Relaxed structures from a DFT study of Ti at the Σ11 (113)[1-10] symmetric tilt grain boundary in fcc Al

They can include metastable forms and reference structures, such as a clean host or a free molecule. Learned potentials proposed many of the starting structures, and made any amorphous part.

A periodic cell (Al153Ti), relaxed in r2SCAN with the first 21 atoms held:
154
Lattice="9.8863 4.6841 0 0 9.3683 0 0 0 26.8784" pbc="T T T"
Al 2.118 2.366 0
Al 4.943 2.366 0
Al 0.706 7.05 0
Al 3.531 7.05 0
Al 6.355 7.05 0
Al 9.18 7.05 0
Al 7.768 11.734 0
Al 2.118 4.904 1.335
Al 4.943 4.904 1.335
Al 7.768 4.904 1.335
Al 0.706 9.588 1.335
Al 3.531 9.588 1.335
Al 6.355 9.588 1.335
Al 9.18 9.588 1.335
Al 2.118 4.904 25.543
Al 4.943 4.904 25.543
Al 7.768 4.904 25.543
Al 0.706 9.588 25.543
Al 3.531 9.588 25.543
Al 6.355 9.588 25.543
Al 9.18 9.588 25.543
Al 0.711 2.769 2.464
Al 3.529 2.771 2.466
Al 2.117 7.46 2.46
Al 4.943 7.455 2.466
Al 7.769 7.452 2.469
Al 6.356 12.138 2.469
Al 9.181 12.138 2.466
Al 0.708 5.333 3.711
Al 3.529 5.332 3.71
Al 6.352 5.325 3.719
Al 9.184 5.331 3.721
Al 2.119 10.022 3.727
Al 4.943 10.017 3.722
Al 7.771 10.01 3.718
Al 2.124 3.204 4.911
Al 4.938 3.189 4.9
Al 0.71 7.885 4.892
Al 3.529 7.882 4.89
Al 6.359 7.873 4.902
Al 9.188 7.87 4.901
Al 7.767 12.56 4.9
Al 0.708 1.062 6.141
Al 4.923 5.739 6.133
Al 7.752 5.729 6.13
Al 2.123 5.758 6.111
Al 3.538 10.431 6.144
Al 6.375 10.415 6.128
Al 9.201 10.424 6.128
Al 0.727 3.614 7.344
Al 3.508 3.616 7.345
Al 6.336 3.595 7.315
Al 2.116 8.283 7.315
Al 4.95 8.287 7.312
Al 7.788 8.281 7.316
Al 9.171 12.97 7.311
Al 9.168 6.149 8.533
Al 6.337 6.158 8.547
Al 4.96 10.831 8.534
Al 7.785 10.842 8.548
Al 2.121 1.482 8.56
Al 3.514 6.148 8.552
Al 0.721 6.15 8.557
Al 4.916 4.031 9.726
Al 7.75 4.038 9.72
Al 0.696 8.712 9.722
Al 3.542 8.713 9.72
Al 6.373 8.719 9.722
Al 9.208 8.72 9.729
Ti 2.119 4.016 9.753
Al 0.718 1.919 10.972
Al 3.525 1.918 10.965
Al 2.118 6.585 10.951
Al 4.963 6.622 10.981
Al 7.783 6.609 10.963
Al 6.341 11.292 10.961
Al 9.159 11.305 10.978
Al 0.707 4.469 12.091
Al 3.528 4.473 12.092
Al 6.335 4.49 12.106
Al 9.168 4.478 12.101
Al 2.119 9.142 12.1
Al 4.953 9.163 12.102
Al 7.785 9.173 12.105
Al 0.711 7.009 13.418
Al 3.546 7.011 13.422
Al 6.385 7.027 13.435
Al 9.205 7.008 13.429
Al 4.94 11.691 13.434
Al 7.758 11.709 13.437
Al 2.124 2.286 13.46
Al 0.73 4.467 14.751
Al 3.551 4.468 14.753
Al 6.378 4.477 14.77
Al 9.201 4.479 14.761
Al 2.141 9.145 14.768
Al 4.964 9.164 14.766
Al 7.787 9.164 14.771
Al 0.72 1.924 15.904
Al 3.546 1.923 15.904
Al 2.133 6.604 15.891
Al 4.951 6.61 15.893
Al 7.783 6.612 15.903
Al 6.371 11.296 15.904
Al 9.2 11.293 15.892
Al 2.136 4.046 17.15
Al 0.723 8.727 17.146
Al 3.549 8.73 17.149
Al 4.959 4.049 17.156
Al 7.787 4.046 17.154
Al 6.371 8.732 17.155
Al 9.199 8.733 17.153
Al 2.131 1.496 18.331
Al 0.719 6.178 18.329
Al 3.542 6.178 18.33
Al 6.367 6.183 18.332
Al 9.192 6.178 18.335
Al 4.956 10.862 18.336
Al 7.781 10.865 18.334
Al 0.716 3.625 19.563
Al 3.539 3.624 19.565
Al 6.364 3.625 19.56
Al 2.13 8.304 19.555
Al 4.951 8.305 19.561
Al 7.78 8.308 19.558
Al 9.192 12.986 19.56
Al 0.714 1.066 20.748
Al 7.775 5.754 20.746
Al 6.366 10.435 20.749
Al 2.128 5.753 20.751
Al 4.948 5.752 20.751
Al 3.538 10.435 20.751
Al 9.189 10.438 20.751
Al 2.124 3.196 21.979
Al 4.946 3.197 21.978
Al 0.712 7.879 21.976
Al 3.536 7.879 21.976
Al 6.362 7.88 21.976
Al 9.186 7.879 21.976
Al 7.772 12.564 21.977
Al 0.709 5.33 23.158
Al 3.532 5.331 23.157
Al 6.356 5.329 23.157
Al 9.183 5.331 23.156
Al 2.122 10.014 23.159
Al 4.946 10.016 23.158
Al 7.772 10.014 23.156
Al 0.709 2.768 24.412
Al 3.534 2.768 24.413
Al 2.12 7.451 24.41
Al 4.946 7.452 24.408
Al 7.771 7.452 24.411
Al 6.357 12.135 24.41
Al 9.184 12.137 24.411

A periodic cell (Al153Ti), relaxed in r2SCAN with the first 21 atoms held:
154
Lattice="9.8863 4.6841 0 0 9.3683 0 0 0 26.8784" pbc="T T T"
Al 2.118 2.366 0
Al 4.943 2.366 0
Al 0.706 7.05 0
Al 3.531 7.05 0
Al 6.355 7.05 0
Al 9.18 7.05 0
Al 7.768 11.734 0
Al 2.118 4.904 1.335
Al 4.943 4.904 1.335
Al 7.768 4.904 1.335
Al 0.706 9.588 1.335
Al 3.531 9.588 1.335
Al 6.355 9.588 1.335
Al 9.18 9.588 1.335
Al 2.118 4.904 25.543
Al 4.943 4.904 25.543
Al 7.768 4.904 25.543
Al 0.706 9.588 25.543
Al 3.531 9.588 25.543
Al 6.355 9.588 25.543
Al 9.18 9.588 25.543
Al 0.709 2.771 2.466
Al 3.531 2.768 2.467
Al 7.768 7.449 2.468
Al 2.115 7.458 2.47
Al 4.943 7.455 2.47
Al 6.358 12.14 2.47
Al 9.182 12.141 2.471
Al 0.703 5.337 3.714
Al 3.529 5.331 3.715
Al 6.357 5.327 3.719
Al 9.185 5.332 3.717
Al 2.117 10.018 3.717
Al 4.943 10.016 3.718
Al 7.768 10.016 3.716
Al 2.12 3.201 4.892
Al 4.941 3.193 4.902
Al 0.708 7.893 4.915
Al 3.533 7.886 4.903
Al 6.361 7.878 4.9
Al 9.184 7.886 4.893
Al 7.773 12.57 4.904
Al 0.713 1.081 6.141
Al 4.948 5.746 6.129
Al 7.776 5.743 6.13
Al 2.119 5.758 6.12
Al 3.528 10.43 6.127
Al 6.358 10.432 6.127
Al 9.185 10.445 6.121
Al 0.709 3.635 7.299
Al 3.509 3.611 7.32
Al 6.34 3.6 7.317
Al 2.123 8.307 7.335
Al 4.961 8.287 7.314
Al 7.787 8.296 7.317
Al 9.182 12.989 7.334
Al 0.705 6.162 8.544
Al 3.536 6.161 8.54
Al 6.374 6.152 8.54
Al 4.928 10.836 8.54
Al 7.76 10.845 8.541
Al 2.101 1.497 8.569
Al 9.198 6.178 8.569
Al 2.102 4.024 9.736
Al 4.927 4.025 9.727
Al 7.756 4.018 9.717
Al 0.709 8.741 9.745
Al 3.548 8.703 9.717
Al 6.373 8.709 9.73
Al 9.195 8.71 9.743
Ti 0.71 1.921 10.985
Al 3.506 1.908 10.969
Al 2.131 6.6 10.971
Al 4.969 6.599 10.969
Al 7.797 6.6 10.979
Al 6.332 11.285 10.968
Al 9.172 11.284 10.974
Al 0.701 4.475 12.11
Al 3.553 4.487 12.1
Al 6.376 4.472 12.095
Al 9.193 4.469 12.108
Al 2.108 9.152 12.103
Al 4.919 9.153 12.094
Al 7.737 9.174 12.101
Al 2.105 2.316 13.422
Al 0.719 7 13.439
Al 3.549 7.011 13.44
Al 6.378 7.006 13.435
Al 9.219 6.997 13.422
Al 4.945 11.691 13.433
Al 7.775 11.699 13.44
Al 9.199 4.446 14.784
Al 0.728 4.464 14.789
Al 3.538 4.453 14.758
Al 6.364 4.46 14.763
Al 2.145 9.128 14.784
Al 4.98 9.143 14.764
Al 7.806 9.137 14.756
Al 0.722 1.908 15.898
Al 3.545 1.904 15.888
Al 2.139 6.591 15.899
Al 4.963 6.595 15.9
Al 7.794 6.59 15.889
Al 6.369 11.279 15.898
Al 9.195 11.279 15.897
Al 4.961 4.03 17.147
Al 6.375 8.716 17.148
Al 2.14 4.028 17.159
Al 7.784 4.035 17.151
Al 0.725 8.714 17.158
Al 3.553 8.718 17.15
Al 9.195 8.711 17.158
Al 2.132 1.483 18.333
Al 0.719 6.166 18.331
Al 3.544 6.168 18.331
Al 6.371 6.169 18.329
Al 9.193 6.165 18.331
Al 4.956 10.851 18.331
Al 7.78 10.852 18.33
Al 0.717 3.61 19.564
Al 3.54 3.61 19.561
Al 6.364 3.612 19.56
Al 2.131 8.293 19.559
Al 4.957 8.298 19.561
Al 7.779 8.296 19.563
Al 9.19 12.977 19.558
Al 0.717 1.058 20.748
Al 2.129 5.742 20.748
Al 4.951 5.743 20.748
Al 7.776 5.744 20.748
Al 3.539 10.431 20.749
Al 6.364 10.427 20.749
Al 9.19 10.426 20.749
Al 2.124 3.19 21.98
Al 4.949 3.188 21.978
Al 0.712 7.87 21.976
Al 3.538 7.87 21.976
Al 6.362 7.875 21.977
Al 9.185 7.872 21.978
Al 7.775 12.557 21.977
Al 0.708 5.325 23.157
Al 3.533 5.324 23.156
Al 6.357 5.326 23.158
Al 9.183 5.326 23.156
Al 2.122 10.012 23.157
Al 4.948 10.01 23.158
Al 7.772 10.007 23.154
Al 0.708 2.767 24.412
Al 3.533 2.765 24.414
Al 7.772 7.45 24.411
Al 2.12 7.451 24.411
Al 4.947 7.45 24.412
Al 6.357 12.134 24.411
Al 9.182 12.134 24.412

A periodic cell (Al153Ti), relaxed in r2SCAN with the first 21 atoms held:
154
Lattice="9.8863 4.6841 0 0 9.3683 0 0 0 26.8784" pbc="T T T"
Al 2.118 2.366 0
Al 4.943 2.366 0
Al 0.706 7.05 0
Al 3.531 7.05 0
Al 6.355 7.05 0
Al 9.18 7.05 0
Al 7.768 11.734 0
Al 2.118 4.904 1.335
Al 4.943 4.904 1.335
Al 7.768 4.904 1.335
Al 0.706 9.588 1.335
Al 3.531 9.588 1.335
Al 6.355 9.588 1.335
Al 9.18 9.588 1.335
Al 2.118 4.904 25.543
Al 4.943 4.904 25.543
Al 7.768 4.904 25.543
Al 0.706 9.588 25.543
Al 3.531 9.588 25.543
Al 6.355 9.588 25.543
Al 9.18 9.588 25.543
Al 0.705 2.766 2.466
Al 3.532 2.766 2.469
Al 2.12 7.454 2.465
Al 4.944 7.457 2.47
Al 7.767 7.452 2.464
Al 6.356 12.139 2.465
Al 9.181 12.14 2.47
Al 0.706 5.328 3.714
Al 3.53 5.329 3.713
Al 6.356 5.326 3.717
Al 9.183 5.329 3.719
Al 2.118 10.011 3.718
Al 4.941 10.012 3.72
Al 7.766 10.012 3.717
Al 2.12 3.191 4.896
Al 4.944 3.191 4.9
Al 0.71 7.879 4.901
Al 3.529 7.88 4.901
Al 6.357 7.877 4.902
Al 9.181 7.872 4.898
Al 7.771 12.562 4.902
Al 0.712 1.061 6.127
Al 4.944 5.747 6.124
Al 7.772 5.743 6.129
Al 2.119 5.753 6.121
Al 3.532 10.431 6.128
Al 6.355 10.431 6.129
Al 9.183 10.43 6.127
Al 0.705 3.616 7.304
Al 3.531 3.615 7.303
Al 6.352 3.607 7.316
Al 2.119 8.309 7.33
Al 4.942 8.3 7.319
Al 7.769 8.292 7.315
Al 9.183 12.982 7.319
Al 0.708 6.176 8.534
Al 3.529 6.175 8.531
Al 6.355 6.159 8.544
Al 9.183 6.157 8.546
Al 4.94 10.845 8.543
Al 7.769 10.844 8.543
Al 2.122 1.495 8.556
Al 4.921 4.024 9.723
Al 7.755 4.012 9.726
Al 2.121 4.052 9.694
Al 0.705 8.718 9.744
Al 3.538 8.718 9.746
Al 6.371 8.698 9.725
Al 9.201 8.707 9.726
Al 0.721 1.913 10.999
Al 3.518 1.914 11
Al 2.117 6.592 10.971
Al 4.948 6.575 10.975
Al 7.779 6.566 10.974
Al 6.346 11.252 10.974
Al 9.176 11.258 10.974
Al 3.506 4.448 12.092
Al 6.34 4.431 12.103
Al 9.16 4.429 12.105
Al 0.724 4.45 12.098
Al 4.962 9.115 12.11
Al 7.779 9.119 12.106
Al 2.119 9.177 12.125
Ti 2.122 2.388 13.437
Al 0.707 7.013 13.435
Al 3.549 7.015 13.434
Al 6.386 6.965 13.435
Al 9.21 6.964 13.437
Al 4.924 11.644 13.433
Al 7.75 11.654 13.432
Al 6.36 4.435 14.764
Al 9.179 4.433 14.765
Al 0.734 4.45 14.77
Al 3.529 4.45 14.769
Al 4.978 9.117 14.767
Al 7.796 9.119 14.769
Al 2.137 9.185 14.755
Al 0.731 1.915 15.881
Al 3.526 1.918 15.877
Al 2.13 6.6 15.897
Al 4.959 6.579 15.895
Al 7.787 6.573 15.899
Al 6.356 11.258 15.897
Al 9.184 11.266 15.895
Al 4.936 4.027 17.145
Al 7.766 4.017 17.148
Al 0.715 8.724 17.129
Al 3.547 8.721 17.128
Al 9.211 8.712 17.149
Al 2.126 4.054 17.179
Al 6.381 8.7 17.151
Al 2.127 1.496 18.315
Al 0.715 6.182 18.34
Al 3.54 6.179 18.341
Al 6.367 6.166 18.329
Al 9.196 6.161 18.328
Al 4.953 10.845 18.328
Al 7.778 10.849 18.33
Al 2.126 8.31 19.543
Al 0.713 3.617 19.571
Al 3.539 3.619 19.57
Al 6.362 3.609 19.556
Al 4.95 8.298 19.555
Al 7.777 8.294 19.559
Al 9.189 12.983 19.553
Al 0.714 1.064 20.745
Al 7.777 5.746 20.746
Al 3.534 10.431 20.747
Al 6.362 10.43 20.746
Al 4.951 5.746 20.752
Al 2.127 5.751 20.758
Al 9.187 10.43 20.751
Al 2.122 3.193 21.977
Al 4.945 3.19 21.977
Al 0.712 7.875 21.975
Al 3.534 7.874 21.975
Al 6.359 7.876 21.973
Al 9.184 7.874 21.978
Al 7.771 12.557 21.971
Al 0.707 5.326 23.162
Al 3.534 5.325 23.162
Al 6.355 5.327 23.157
Al 9.182 5.328 23.153
Al 2.121 10.011 23.157
Al 4.944 10.012 23.155
Al 7.77 10.011 23.157
Al 0.707 2.766 24.408
Al 3.533 2.769 24.409
Al 2.12 7.449 24.41
Al 4.946 7.448 24.406
Al 7.771 7.452 24.413
Al 6.356 12.135 24.412
Al 9.181 12.136 24.408

A periodic cell (Al153Ti), relaxed in r2SCAN with the first 21 atoms held:
154
Lattice="9.8863 4.6841 0 0 9.3683 0 0 0 26.8784" pbc="T T T"
Al 2.118 2.366 0
Al 4.943 2.366 0
Al 0.706 7.05 0
Al 3.531 7.05 0
Al 6.355 7.05 0
Al 9.18 7.05 0
Al 7.768 11.734 0
Al 2.118 4.904 1.335
Al 4.943 4.904 1.335
Al 7.768 4.904 1.335
Al 0.706 9.588 1.335
Al 3.531 9.588 1.335
Al 6.355 9.588 1.335
Al 9.18 9.588 1.335
Al 2.118 4.904 25.543
Al 4.943 4.904 25.543
Al 7.768 4.904 25.543
Al 0.706 9.588 25.543
Al 3.531 9.588 25.543
Al 6.355 9.588 25.543
Al 9.18 9.588 25.543
Al 0.708 2.768 2.466
Al 3.533 2.765 2.464
Al 2.12 7.453 2.462
Al 4.942 7.453 2.462
Al 7.769 7.45 2.465
Al 6.357 12.135 2.468
Al 9.18 12.137 2.469
Al 0.708 5.322 3.718
Al 3.532 5.326 3.715
Al 6.355 5.324 3.716
Al 9.183 5.326 3.717
Al 2.121 10.011 3.717
Al 4.941 10.013 3.718
Al 7.769 10.01 3.718
Al 2.124 3.189 4.896
Al 4.945 3.191 4.897
Al 0.709 7.874 4.896
Al 3.531 7.878 4.893
Al 6.355 7.874 4.894
Al 9.183 7.87 4.899
Al 7.77 12.559 4.899
Al 0.712 1.059 6.129
Al 2.123 5.745 6.119
Al 4.945 5.744 6.116
Al 7.767 5.737 6.126
Al 3.535 10.436 6.138
Al 6.36 10.43 6.128
Al 9.187 10.421 6.126
Al 0.713 3.598 7.315
Al 3.535 3.618 7.323
Al 6.35 3.599 7.313
Al 2.123 8.296 7.305
Al 4.943 8.294 7.305
Al 7.771 8.286 7.312
Al 9.181 12.971 7.311
Al 9.166 6.139 8.539
Al 0.727 6.153 8.541
Al 3.536 6.173 8.526
Al 6.337 6.154 8.542
Al 7.788 10.825 8.537
Al 2.118 1.471 8.555
Al 4.951 10.839 8.556
Al 2.142 4.023 9.745
Al 4.924 4.026 9.743
Al 7.757 4.002 9.715
Al 0.702 8.694 9.722
Al 3.532 8.693 9.72
Al 6.365 8.696 9.72
Al 9.198 8.686 9.716
Al 0.695 1.88 10.961
Al 3.536 1.908 10.98
Al 2.139 6.566 10.988
Al 4.927 6.565 10.98
Al 7.753 6.574 10.974
Al 6.376 11.249 10.962
Al 9.201 11.259 10.976
Al 0.73 4.441 12.088
Ti 3.537 4.434 12.139
Al 6.334 4.437 12.084
Al 9.152 4.451 12.097
Al 2.113 9.136 12.098
Al 4.953 9.134 12.094
Al 7.797 9.133 12.099
Al 2.133 2.325 13.425
Al 0.704 7.01 13.436
Al 3.539 6.966 13.443
Al 6.375 7.013 13.439
Al 9.206 7.004 13.422
Al 4.952 11.694 13.418
Al 7.758 11.686 13.421
Al 0.721 4.488 14.756
Al 3.541 4.473 14.816
Al 6.367 4.488 14.756
Al 9.207 4.475 14.765
Al 2.138 9.156 14.757
Al 4.946 9.158 14.757
Al 7.771 9.159 14.768
Al 0.73 1.942 15.887
Al 3.536 1.909 15.927
Al 2.125 6.619 15.927
Al 4.959 6.62 15.923
Al 7.793 6.614 15.897
Al 6.351 11.309 15.889
Al 9.178 11.299 15.899
Al 2.124 4.053 17.15
Al 4.963 4.052 17.148
Al 7.785 4.052 17.147
Al 0.719 8.737 17.147
Al 6.365 8.738 17.148
Al 9.187 8.737 17.149
Al 3.543 8.736 17.155
Al 2.12 1.504 18.33
Al 0.716 6.185 18.337
Al 6.364 6.185 18.335
Al 9.188 6.186 18.334
Al 4.957 10.872 18.33
Al 7.778 10.872 18.334
Al 3.54 6.184 18.353
Al 0.711 3.627 19.564
Al 3.537 3.625 19.557
Al 6.367 3.626 19.567
Al 2.126 8.312 19.567
Al 4.949 8.314 19.566
Al 7.774 8.308 19.559
Al 9.188 12.993 19.56
Al 3.537 10.443 20.748
Al 0.712 1.07 20.751
Al 2.123 5.755 20.754
Al 4.953 5.755 20.754
Al 7.776 5.757 20.751
Al 6.363 10.436 20.752
Al 9.183 10.441 20.753
Al 2.122 3.2 21.977
Al 4.945 3.2 21.98
Al 0.709 7.877 21.978
Al 3.533 7.88 21.98
Al 6.357 7.878 21.977
Al 9.184 7.884 21.978
Al 7.771 12.568 21.981
Al 0.705 5.333 23.16
Al 3.533 5.333 23.16
Al 6.355 5.332 23.16
Al 9.18 5.332 23.155
Al 2.12 10.016 23.157
Al 4.943 10.015 23.16
Al 7.769 10.015 23.157
Al 0.708 2.768 24.409
Al 3.532 2.769 24.414
Al 2.118 7.453 24.413
Al 4.944 7.452 24.412
Al 7.769 7.453 24.411
Al 6.354 12.138 24.413
Al 9.181 12.136 24.412

A slab (Al153Ti), relaxed in r2SCAN with the first 21 atoms held:
154
Lattice="9.8863 4.6841 0 0 9.3683 0 0 0 38.39" pbc="T T F"
Al 2.116 4.889 18.475
Al 4.94 4.889 18.475
Al 7.765 4.889 18.475
Al 0.703 9.573 18.475
Al 3.528 9.573 18.475
Al 6.353 9.573 18.475
Al 9.177 9.573 18.475
Al 2.116 2.359 19.804
Al 4.94 2.359 19.804
Al 0.704 7.043 19.804
Al 3.528 7.043 19.804
Al 6.353 7.043 19.804
Al 9.177 7.043 19.804
Al 7.765 11.727 19.804
Al 2.116 4.893 21.148
Al 4.94 4.893 21.148
Al 7.765 4.893 21.148
Al 0.703 9.577 21.148
Al 3.528 9.577 21.148
Al 6.353 9.577 21.148
Al 9.177 9.577 21.148
Al 0.671 7.014 6.488
Al 3.579 7.008 6.487
Al 6.407 6.993 6.478
Al 9.189 6.977 6.506
Al 4.939 11.663 6.508
Al 7.725 11.679 6.482
Al 2.119 2.363 6.585
Al 9.16 4.451 7.548
Al 0.693 4.474 7.603
Al 3.55 4.476 7.608
Al 6.336 4.461 7.55
Al 2.124 9.111 7.573
Al 4.975 9.133 7.555
Al 7.792 9.142 7.557
Al 0.692 1.88 8.918
Al 3.55 1.879 8.925
Al 2.12 6.55 8.876
Al 4.973 6.595 8.87
Al 7.784 6.577 8.89
Al 6.341 11.261 8.894
Al 9.156 11.28 8.868
Ti 2.123 3.991 10.017
Al 4.926 4.028 10.024
Al 7.751 4.038 10.021
Al 0.697 8.707 10.025
Al 3.556 8.708 10.028
Al 6.387 8.718 10.023
Al 9.209 8.72 10.022
Al 0.728 6.131 11.246
Al 2.122 1.473 11.272
Al 3.512 6.131 11.256
Al 6.338 6.148 11.272
Al 9.164 6.137 11.294
Al 4.972 10.819 11.293
Al 7.797 10.832 11.269
Al 0.724 3.605 12.443
Al 3.517 3.606 12.44
Al 6.339 3.589 12.466
Al 2.121 8.279 12.456
Al 4.954 8.279 12.466
Al 7.792 8.274 12.465
Al 9.175 12.964 12.465
Al 0.706 1.046 13.671
Al 2.118 5.744 13.698
Al 4.924 5.722 13.676
Al 7.75 5.711 13.684
Al 3.537 10.415 13.67
Al 6.377 10.394 13.684
Al 9.203 10.403 13.679
Al 2.117 3.185 14.881
Al 4.935 3.164 14.894
Al 6.357 7.849 14.892
Al 9.186 7.848 14.895
Al 0.704 7.866 14.9
Al 3.526 7.864 14.902
Al 7.763 12.536 14.895
Al 0.7 5.314 16.098
Al 3.527 5.312 16.097
Al 6.348 5.303 16.088
Al 9.177 5.307 16.089
Al 2.116 10.002 16.078
Al 4.94 9.995 16.087
Al 7.765 9.988 16.087
Al 0.705 2.755 17.328
Al 3.527 2.755 17.329
Al 2.114 7.443 17.338
Al 4.94 7.436 17.331
Al 7.763 7.436 17.327
Al 6.354 12.121 17.33
Al 9.175 12.121 17.334
Al 0.703 2.756 22.275
Al 3.529 2.756 22.274
Al 2.115 7.439 22.276
Al 4.943 7.441 22.274
Al 7.765 7.441 22.277
Al 6.353 12.125 22.278
Al 9.175 12.125 22.274
Al 0.705 5.32 23.537
Al 3.529 5.32 23.537
Al 6.354 5.32 23.536
Al 9.179 5.321 23.538
Al 2.118 10.004 23.537
Al 4.944 10.006 23.539
Al 7.766 10.003 23.537
Al 2.124 3.191 24.701
Al 4.95 3.19 24.704
Al 0.711 7.876 24.704
Al 3.537 7.876 24.704
Al 6.363 7.874 24.705
Al 9.185 7.874 24.704
Al 7.773 12.558 24.703
Al 0.717 1.076 25.955
Al 2.131 5.759 25.954
Al 4.956 5.759 25.954
Al 7.779 5.758 25.955
Al 3.544 10.444 25.956
Al 6.369 10.443 25.957
Al 9.191 10.443 25.954
Al 0.721 3.623 27.126
Al 3.545 3.624 27.125
Al 6.371 3.623 27.128
Al 2.133 8.307 27.127
Al 4.959 8.307 27.128
Al 7.782 8.307 27.128
Al 9.194 12.992 27.128
Al 2.14 1.494 28.391
Al 0.727 6.178 28.39
Al 3.554 6.178 28.39
Al 6.378 6.178 28.392
Al 9.201 6.177 28.391
Al 4.966 10.861 28.392
Al 7.79 10.862 28.393
Al 2.137 4.027 29.528
Al 4.963 4.027 29.529
Al 7.786 4.026 29.531
Al 0.724 8.71 29.53
Al 3.551 8.71 29.53
Al 6.375 8.71 29.532
Al 9.198 8.71 29.528
Al 0.726 1.883 30.856
Al 3.55 1.884 30.855
Al 2.139 6.569 30.854
Al 4.965 6.57 30.857
Al 7.789 6.568 30.858
Al 6.376 11.252 30.858
Al 9.199 11.254 30.857
Al 0.728 4.424 31.924
Al 3.553 4.427 31.925
Al 6.378 4.426 31.93
Al 9.201 4.425 31.931
Al 2.141 9.11 31.928
Al 4.964 9.111 31.931
Al 7.787 9.11 31.928

A slab (Al153Ti), relaxed in r2SCAN with the first 21 atoms held:
154
Lattice="9.8863 4.6841 0 0 9.3683 0 0 0 38.39" pbc="T T F"
Al 2.116 4.889 18.475
Al 4.94 4.889 18.475
Al 7.765 4.889 18.475
Al 0.703 9.573 18.475
Al 3.528 9.573 18.475
Al 6.353 9.573 18.475
Al 9.177 9.573 18.475
Al 2.116 2.359 19.804
Al 4.94 2.359 19.804
Al 0.704 7.043 19.804
Al 3.528 7.043 19.804
Al 6.353 7.043 19.804
Al 9.177 7.043 19.804
Al 7.765 11.727 19.804
Al 2.116 4.893 21.148
Al 4.94 4.893 21.148
Al 7.765 4.893 21.148
Al 0.703 9.577 21.148
Al 3.528 9.577 21.148
Al 6.353 9.577 21.148
Al 9.177 9.577 21.148
Al 2.119 2.284 6.484
Al 0.708 6.967 6.485
Al 3.533 6.966 6.483
Al 6.359 6.967 6.483
Al 9.184 6.967 6.484
Al 4.947 11.651 6.485
Al 7.772 11.652 6.486
Al 0.71 4.425 7.558
Al 3.536 4.424 7.557
Al 6.361 4.424 7.557
Al 9.185 4.424 7.558
Al 2.123 9.109 7.555
Al 4.948 9.107 7.555
Al 7.772 9.108 7.556
Al 0.709 1.883 8.878
Al 3.534 1.882 8.878
Al 2.121 6.566 8.878
Al 4.947 6.565 8.877
Al 7.771 6.565 8.877
Al 6.359 11.25 8.877
Al 9.183 11.25 8.879
Al 2.13 4.035 10.023
Al 4.955 4.035 10.023
Al 7.779 4.035 10.022
Al 0.717 8.72 10.022
Al 3.543 8.719 10.021
Al 6.367 8.719 10.021
Al 9.191 8.719 10.024
Al 2.124 1.481 11.276
Al 0.712 6.165 11.276
Al 3.537 6.166 11.276
Al 6.362 6.165 11.275
Al 9.185 6.165 11.275
Al 4.949 10.849 11.275
Al 7.774 10.849 11.275
Al 0.71 3.617 12.465
Al 3.535 3.618 12.464
Al 6.36 3.617 12.463
Al 2.123 8.301 12.463
Al 4.948 8.302 12.462
Al 7.771 8.301 12.463
Al 9.184 12.986 12.463
Al 0.706 1.054 13.688
Al 2.119 5.737 13.687
Al 4.944 5.736 13.687
Al 7.767 5.736 13.685
Al 3.531 10.421 13.686
Al 6.356 10.421 13.686
Al 9.179 10.42 13.686
Al 2.113 3.176 14.894
Al 4.939 3.176 14.892
Al 0.701 7.861 14.892
Al 3.527 7.86 14.891
Al 6.351 7.859 14.892
Al 9.175 7.859 14.893
Al 7.762 12.543 14.892
Al 0.7 5.31 16.089
Al 3.525 5.311 16.088
Al 6.35 5.31 16.089
Al 9.174 5.311 16.088
Al 2.113 9.995 16.089
Al 4.938 9.995 16.089
Al 7.761 9.994 16.09
Al 0.701 2.754 17.332
Al 3.526 2.754 17.331
Al 2.114 7.436 17.329
Al 4.939 7.439 17.331
Al 7.763 7.437 17.33
Al 6.35 12.122 17.33
Al 9.174 12.121 17.33
Al 0.706 2.759 22.279
Al 3.526 2.76 22.276
Al 2.114 7.444 22.272
Al 4.939 7.443 22.273
Al 7.763 7.439 22.282
Al 6.354 12.123 22.28
Al 9.179 12.126 22.271
Al 0.707 5.324 23.529
Al 3.529 5.322 23.529
Al 6.351 5.315 23.538
Al 9.181 5.322 23.54
Al 2.119 10.013 23.548
Al 4.943 10.008 23.536
Al 7.773 10.001 23.535
Al 2.124 3.2 24.729
Al 4.938 3.184 24.711
Al 0.711 7.878 24.699
Al 3.531 7.875 24.701
Al 6.363 7.869 24.702
Al 9.194 7.868 24.711
Al 7.77 12.553 24.699
Al 7.758 5.741 25.948
Al 2.125 5.764 25.947
Al 6.383 10.424 25.944
Al 0.712 1.075 25.966
Al 4.926 5.748 25.963
Al 3.542 10.44 25.964
Al 9.212 10.432 25.958
Al 6.347 3.609 27.118
Al 2.128 8.288 27.133
Al 4.955 8.297 27.117
Al 7.799 8.294 27.114
Al 9.187 12.982 27.119
Al 0.75 3.626 27.176
Al 3.504 3.627 27.178
Al 2.133 1.481 28.384
Al 0.741 6.142 28.427
Al 3.523 6.144 28.42
Al 6.349 6.183 28.375
Al 9.178 6.175 28.356
Al 4.973 10.861 28.355
Al 7.805 10.865 28.378
Al 4.948 4.04 29.511
Al 7.764 4.051 29.505
Al 0.701 8.701 29.513
Al 3.562 8.706 29.51
Al 6.385 8.737 29.504
Al 9.2 8.73 29.514
Ti 2.133 3.955 29.661
Al 0.708 1.861 30.825
Al 3.554 1.864 30.822
Al 2.131 6.572 30.847
Al 7.798 6.617 30.806
Al 5.005 6.673 30.845
Al 6.35 11.299 30.803
Al 9.142 11.36 30.845
Al 0.576 4.51 31.893
Al 3.691 4.504 31.895
Al 6.393 4.506 31.914
Al 9.167 4.506 31.948
Al 2.134 9.047 31.931
Al 4.981 9.192 31.943
Al 7.759 9.19 31.91
